Relaxed structures: P-3m1 Ni2In3(01-11) on I41/amd YSi2(001)

3 cells of Ni2In3(01-11) on 5 of YSi2(001), with [1-101] along [2-10]; the film is strained by −3.6% and −4.8% in the plane and +4.2% along its normal. The learned potential PET-MAD placed the film on the substrate, for up to three pairs of terminations. DFT then relaxed up to 6 Å on each side of the interface, with the rest of the substrate held and the rest of the film rigid, and the same atoms of each slab alone.

The interface (36 In, 24 Ni, 40 Si and 20 Y atoms), relaxed in r2SCAN+rVV10:
120
Lattice="3.9527 7.9054 0 -7.9054 3.9527 0 0 0 40.32" pbc="T T F"
Si -5.926 3.947 7.107
Si -1.973 3.947 7.107
Si -5.926 7.899 7.107
Si -1.973 7.9 7.107
Si 1.979 7.9 7.107
Y -3.948 1.973 8.203
Y 0.004 1.974 8.203
Y -3.948 5.926 8.203
Y 0.004 5.926 8.203
Y -3.948 9.879 8.203
Si -5.926 3.949 9.394
Si -1.973 3.949 9.394
Si -5.926 7.902 9.394
Si -1.973 7.902 9.394
Si 1.98 7.902 9.394
Si -1.973 1.973 10.643
Si -5.926 5.926 10.643
Si -1.973 5.926 10.643
Si 1.98 5.926 10.643
Si -1.973 9.879 10.643
Y -3.953 3.951 11.835
Y 0 3.952 11.835
Y -3.953 7.904 11.835
Y 0 7.904 11.835
Y 3.953 7.904 11.835
Si -1.976 1.976 12.952
Si -5.929 5.929 12.952
Si -1.976 5.929 12.952
Si 1.976 5.929 12.952
Si -1.976 9.882 12.952
Si -3.953 1.976 14.204
Si 0 1.976 14.204
Si -3.953 5.929 14.204
Si 0 5.929 14.204
Si -3.953 9.882 14.204
Y -1.989 3.95 15.335
Y -1.991 7.9 15.339
Y 1.975 7.896 15.345
Y -5.91 3.942 15.354
Y 1.98 3.969 15.356
Si 0.039 1.953 16.528
Si -3.938 9.919 16.544
Si -3.97 5.909 16.562
Si -0.037 6.057 16.57
Si -0.046 9.746 16.595
Si -3.972 3.919 17.738
Si -0.005 3.984 17.693
Si -3.948 7.902 17.714
Si -7.884 3.953 17.824
Si -0.024 7.905 18.166
Y -1.965 1.987 18.671
Y 1.975 5.905 18.73
Y -5.938 5.904 18.926
Y -1.965 5.91 18.897
Y -2.023 9.909 18.905
Si -3.975 7.885 20.019
Si -3.906 3.667 20.072
Si 0.038 3.953 20.055
Si 3.721 7.969 20.128
Si -0.174 8.303 20.632
Ni -1.913 3.994 21.164
Ni -2.265 8.062 21.519
In -3.72 5.78 21.631
In -4.676 9.688 21.745
In -1.899 1.545 21.775
In -0.561 6.045 22.225
Ni -7.58 4.186 22.263
In 0.936 2.708 22.367
In -1.725 10.451 22.409
Ni -0.071 8.541 23.013
Ni -5.295 4.955 23.447
Ni 1.414 4.976 23.486
In -3.098 3.492 23.588
In 2.189 7.433 23.802
In -4.366 7.489 23.788
In -0.643 4.231 24.794
In -1.901 8.241 24.754
In -7.223 4.3 24.885
Ni 0.146 6.698 25.093
Ni -5.043 2.82 25.156
Ni -6.401 6.781 25.209
In 0.759 9.114 25.827
In -4.474 5.209 25.888
In 2.081 5.214 25.953
Ni -2.559 3.614 26.453
Ni -3.843 7.612 26.504
Ni 2.736 7.62 26.554
In -1.685 6.118 26.85
In -0.379 2.189 26.895
In -2.987 10.066 26.857
In -4.508 2.991 28.037
In -5.825 6.944 28.037
In 0.762 6.944 28.037
Ni -2.34 1.516 28.373
Ni -3.658 5.469 28.373
Ni -4.975 9.422 28.373
In -1.735 3.914 29.052
In -3.052 7.867 29.052
In 3.536 7.867 29.052
Ni 0.201 2.364 29.691
Ni -1.117 6.317 29.691
Ni -2.434 10.269 29.691
In -5.559 4.836 30.088
In 1.029 4.836 30.088
In -0.289 8.789 30.088
In -1.758 1.708 31.186
In -3.076 5.66 31.186
In -4.393 9.613 31.186
Ni -7.507 4.185 31.603
Ni -0.919 4.185 31.603
Ni -2.237 8.138 31.603
In 0.801 2.563 32.576
In -0.516 6.515 32.576
In -1.834 10.468 32.576
Ni -5.053 5.004 32.677
Ni 1.535 5.004 32.677
Ni 0.217 8.957 32.677
In -2.962 3.503 33.232
In -4.279 7.456 33.232
In 2.308 7.456 33.232

The strained slab of P-3m1 Ni2In3(01-11) alone (36 In and 24 Ni atoms), relaxed in r2SCAN+rVV10:
60
Lattice="3.9527 7.9054 0 -7.9054 3.9527 0 0 0 25.6" pbc="T T F"
In -1.887 1.654 7.066
In -3.204 5.606 7.067
In -4.522 9.559 7.068
Ni -7.676 4.116 7.575
Ni -1.088 4.116 7.576
Ni -2.405 8.069 7.576
In 0.937 2.595 7.701
In -0.38 6.547 7.699
In -1.698 10.501 7.699
Ni -5.246 4.925 8.664
Ni 1.342 4.926 8.664
Ni 0.024 8.878 8.663
In -3.092 3.447 9.059
In -4.41 7.4 9.059
In 2.177 7.401 9.059
In -7.206 4.273 10.168
In -0.617 4.273 10.169
In -1.935 8.225 10.169
Ni -5.049 2.796 10.555
Ni -6.366 6.749 10.557
Ni 0.222 6.749 10.558
In -4.449 5.191 11.205
In 2.139 5.192 11.204
In 0.821 9.145 11.205
Ni -2.524 3.637 11.901
Ni -3.842 7.59 11.9
Ni 2.746 7.59 11.901
In -0.354 2.165 12.218
In -1.672 6.117 12.218
In -2.989 10.07 12.218
In -4.504 2.978 13.384
In -5.822 6.931 13.384
In 0.766 6.931 13.384
Ni -2.337 1.504 13.719
Ni -3.654 5.457 13.719
Ni -4.972 9.409 13.719
In -1.731 3.902 14.398
In -3.049 7.854 14.398
In 3.539 7.854 14.398
Ni 0.204 2.351 15.037
Ni -1.113 6.304 15.037
Ni -2.431 10.257 15.037
In -5.556 4.824 15.435
In 1.032 4.824 15.435
In -0.286 8.776 15.435
In -1.755 1.695 16.532
In -3.072 5.648 16.532
In -4.39 9.601 16.532
Ni -7.504 4.173 16.949
Ni -0.916 4.173 16.949
Ni -2.233 8.125 16.949
In 0.805 2.55 17.922
In -0.513 6.503 17.922
In -1.83 10.456 17.922
Ni -5.05 4.992 18.023
Ni 1.538 4.992 18.023
Ni 0.22 8.944 18.023
In -2.958 3.491 18.578
In -4.276 7.443 18.578
In 2.312 7.443 18.578
